Relaxed surfaces of Y2AgGa (Fm-3m)

Miller indices refer to the conventional cell with roughly a = 7.2 Å. A slab's termination, or an adsorbate's site, needn't be the most stable one. Unless it was free, the lattice is the bulk crystal's, which may come from another functional.

A (110) slab (4 Ag, 4 Ga and 8 Y atoms), relaxed in r2SCAN:
16
Lattice="5.1 0 0 0 7.2124 0 0 0 22.9499" pbc="T T F"
Y 2.55 1.856 7.63
Ga 0 3.606 7.616
Y 2.55 5.356 7.63
Ag 0 0 7.872
Ga 2.55 0 10.124
Y 0 1.811 10.244
Ag 2.55 3.606 10.185
Y 0 5.402 10.244
Y 2.55 1.796 12.706
Y 2.55 5.417 12.706
Ag 0 0 12.765
Ga 0 3.606 12.826
Ag 2.55 3.606 15.077
Ga 2.55 0 15.334
Y 0 1.75 15.32
Y 0 5.463 15.32

A (110) slab with H2O added as an adsorbate (8 Ag, 8 Ga, 2 H, 1 O and 16 Y atoms), relaxed in r2SCAN with the first 16 atoms held:
35
Lattice="5.1 7.2124 0 -5.1 7.2124 0 0 0 22.9499" pbc="T T F"
Ga 0 3.606 6.366
Y -2.55 5.356 6.38
Y 2.55 5.356 6.38
Y -2.55 9.069 6.38
Y 2.55 9.069 6.38
Ga 0 10.819 6.366
Ag 0 0 6.622
Ag 0 7.212 6.622
Ag -2.55 3.606 8.935
Ag 2.55 3.606 8.935
Ga -2.55 7.212 8.874
Ga 2.55 7.212 8.874
Y 0 1.811 8.994
Y 0 5.402 8.994
Y 0 9.023 8.994
Y 0 12.614 8.994
Y -2.549 5.433 11.449
Y 2.551 8.991 11.449
Y 2.548 5.421 11.459
Ag 0 7.219 11.513
Y -2.552 9.004 11.459
Ag 0 14.419 11.513
Ga -0.009 3.606 11.583
Ga 0.01 10.819 11.594
Ag -2.479 10.819 13.801
Ag 2.37 10.818 13.771
Y -0.003 1.769 14.08
Y -0.003 5.444 14.079
Ga -2.561 7.214 14.118
Ga 2.539 7.212 14.118
Y -0.013 8.951 14.087
Y -0.013 12.687 14.087
H -1.367 3.608 15.832
O -0.368 3.608 15.797
H -0.004 3.609 16.696

A (110) slab with H2O added as an adsorbate (8 Ag, 8 Ga, 2 H, 1 O and 16 Y atoms), relaxed in r2SCAN with the first 16 atoms held:
35
Lattice="5.1 7.2124 0 -5.1 7.2124 0 0 0 22.9499" pbc="T T F"
Ga 0 3.606 6.366
Y -2.55 5.356 6.38
Y 2.55 5.356 6.38
Y -2.55 9.069 6.38
Y 2.55 9.069 6.38
Ga 0 10.819 6.366
Ag 0 0 6.622
Ag 0 7.212 6.622
Ag -2.55 3.606 8.935
Ag 2.55 3.606 8.935
Ga -2.55 7.212 8.874
Ga 2.55 7.212 8.874
Y 0 1.811 8.994
Y 0 5.402 8.994
Y 0 9.023 8.994
Y 0 12.614 8.994
Y -2.559 5.425 11.43
Y 2.554 5.416 11.437
Ag -0.009 7.237 11.489
Y -2.561 9.007 11.475
Y 2.56 9.001 11.477
Ag 0.003 0.043 11.577
Ga -0.009 3.576 11.594
Ga 0.003 10.811 11.57
Ag 2.547 3.637 13.829
Ag -2.569 3.651 13.829
Y -0.011 5.476 14.018
Ga -2.56 7.196 14.066
Ga 2.543 7.159 14.058
Y 0 8.968 14.06
Y 0.005 12.663 14.059
Y 0.011 1.766 14.251
H -1.504 2.668 16.433
H 3.608 8.343 16.399
O -0.897 1.907 16.458

A (110) slab with NH3 added as an adsorbate (8 Ag, 8 Ga, 3 H, 1 N and 16 Y atoms), relaxed in r2SCAN with the first 16 atoms held:
36
Lattice="5.1 7.2124 0 -5.1 7.2124 0 0 0 22.9499" pbc="T T F"
Ga 0 3.606 6.366
Y -2.55 5.356 6.38
Y 2.55 5.356 6.38
Y -2.55 9.069 6.38
Y 2.55 9.069 6.38
Ga 0 10.819 6.366
Ag 0 0 6.622
Ag 0 7.212 6.622
Ag -2.55 3.606 8.935
Ag 2.55 3.606 8.935
Ga -2.55 7.212 8.874
Ga 2.55 7.212 8.874
Y 0 1.811 8.994
Y 0 5.402 8.994
Y 0 9.023 8.994
Y 0 12.614 8.994
Y -2.547 5.416 11.44
Y 2.547 5.421 11.444
Ag 0.004 0.033 11.478
Ag -0.001 7.234 11.535
Y -2.54 9.003 11.48
Y 2.542 9.002 11.477
Ga 0.001 3.595 11.567
Ga -0.001 10.787 11.582
Ag -2.551 3.628 13.842
Ag 2.543 3.636 13.84
Y -0.004 5.444 14.042
Y 0.005 12.693 14
Y -0.005 1.754 14.065
Ga -2.55 7.187 14.088
Ga 2.541 7.183 14.102
Y 0.007 8.96 14.227
N -0.256 9.155 16.675
H -0.852 9.938 16.931
H -0.732 8.307 16.976
H 0.614 9.233 17.193
